Relaxed surfaces of Pd2SPoSe2K4 (Cm)

Miller indices refer to the conventional cell with roughly a = 12.3 Å, b = 3.8 Å, c = 12.3 Å, beta = 105.5°. A slab's termination, or an adsorbate's site, needn't be the most stable one. Unless it was free, the lattice is the bulk crystal's, which may come from another functional.

A (001) slab (4 K, 2 Pd, 1 Po, 1 S and 2 Se atoms), relaxed in r2SCAN+rVV10 with the first 4 atoms held:
10
Lattice="3.7817 0 0 -1.8908 6.1859 0 0 0 24.8493" pbc="T T F"
Se 0 2.788 10.658
K 1.891 5.664 11.261
K 1.891 2.68 13.358
S 0 5.314 13.826
K 0 4.241 7.797
Se 0 0.78 8.075
Pd 1.891 1.748 9.382
Pd 0 0.08 15.029
Po 1.891 1.127 16.647
K 0 4.007 16.71

A (010) slab (24 K, 12 Pd, 6 Po, 6 S and 12 Se atoms), relaxed in r2SCAN+rVV10 with the first 20 atoms held:
60
Lattice="12.2489 0 0 3.231 11.9425 0 0 0 25.0142" pbc="T T F"
Se 5.381 1.031 11.562
K 8.815 1.47 11.562
K 11.619 3.802 11.562
Po 2.774 4.342 11.562
Pd 7.994 5.709 11.562
S 12.998 7.108 11.562
K 4.181 7.376 11.562
K 7.447 9.742 11.562
Se 10.6 10.375 11.562
Pd 3.249 11.857 11.562
S 11.382 1.137 13.453
K 2.566 1.405 13.453
K 5.831 3.771 13.453
Se 8.984 4.403 13.453
Pd 1.634 5.886 13.453
Se 6.997 7.002 13.453
K 10.431 7.441 13.453
K 13.234 9.773 13.453
Po 4.389 10.313 13.453
Pd 9.61 11.681 13.453
K 3.587 7.482 7.417
Se 5.678 0.634 7.548
K 11.613 4.555 7.55
K 7.446 9.604 7.556
Se 10.429 10.701 7.598
K 8.823 1.554 7.744
Po 2.758 4.252 7.866
S 12.863 7.282 8
Pd 0.043 0.033 8.074
Pd 8.054 5.779 8.436
K 5.816 3.818 9.509
K 2.668 1.332 9.596
K 13.221 9.868 9.613
Po 4.465 10.197 9.612
S 11.312 1.162 9.71
Pd 1.601 5.919 9.692
Se 6.75 7.258 9.725
K 10.366 7.509 9.746
Pd 9.614 11.665 9.74
Se 9.094 4.135 9.766
Se 10.71 10.107 15.248
Se 5.134 1.286 15.289
K 8.751 1.538 15.268
Pd 7.999 5.694 15.274
S 12.928 7.133 15.305
Pd 3.217 11.89 15.323
K 11.606 3.897 15.401
Po 2.849 4.226 15.402
K 4.283 7.303 15.418
K 7.431 9.789 15.505
Pd 9.67 11.75 16.579
Pd 1.659 6.004 16.94
S 11.248 1.31 17.014
Po 4.374 10.223 17.148
K 10.439 7.526 17.27
Se 8.814 4.73 17.416
K 5.83 3.633 17.458
Se 7.294 6.606 17.466
K 13.228 10.526 17.464
K 1.971 1.511 17.597

A (100) slab (12 K, 6 Pd, 3 Po, 3 S and 6 Se atoms), relaxed in r2SCAN+rVV10 with the first 10 atoms held:
30
Lattice="3.7817 0 0 0 12.2489 0 0 0 31.1722" pbc="T T F"
K 1.891 5.049 13.751
K 0 11.299 13.816
S 0 2.482 14.084
Se 1.891 8.483 14.19
Pd 1.891 1.597 15.306
Pd 0 7.486 15.483
Se 1.891 6.496 16.789
Po 0 0.457 16.85
K 0 3.861 17.39
K 1.891 9.648 17.421
K 1.891 9.614 7.796
K 0 3.402 7.936
S 1.891 0.925 8.2
Se 0 6.878 8.235
Pd 0 0.001 9.377
Pd 1.891 5.922 9.559
Se 0 4.91 10.871
Po 1.891 11.051 10.873
K 1.891 2.238 11.4
K 0 8.05 11.417
K 0 6.658 19.592
K 1.891 0.769 19.814
Se 0 10.127 20.105
S 1.891 4.033 20.169
Pd 0 3.147 21.436
Pd 1.891 9.094 21.37
Se 0 8.131 22.683
K 1.891 5.583 22.975
Po 1.891 2.141 23.095
K 0 11.3 23.141

A (10-1) slab (12 K, 6 Pd, 3 Po, 3 S and 6 Se atoms), relaxed in r2SCAN+rVV10 with the first 10 atoms held:
30
Lattice="3.7817 0 0 0 14.9648 0 0 0 29.3675" pbc="T T F"
K 1.891 6.877 12.668
K 1.891 14.587 12.918
Se 0 1.69 14.658
Pd 1.891 3.329 14.661
Se 0 4.961 14.678
Pd 1.891 11.094 14.743
S 0 12.603 14.713
Po 0 9.175 14.764
K 1.891 14.415 16.561
K 1.891 6.956 16.7
K 0 10.336 8.074
K 0 3.11 8.417
Po 1.891 13.023 9.47
Se 1.891 5.415 9.714
Pd 0 7.043 9.788
Pd 0 14.884 9.85
Se 1.891 8.674 9.958
S 1.891 1.393 10.173
K 0 3.302 11.797
K 0 10.905 11.812
K 0 3.214 17.541
K 0 10.94 17.663
S 1.891 8.868 19.297
Se 1.891 1.17 19.387
Pd 0 7.382 19.622
Pd 0 14.514 19.555
Se 1.891 12.899 19.653
Po 1.891 5.501 19.968
K 0 10.6 21.015
K 0 2.804 21.305
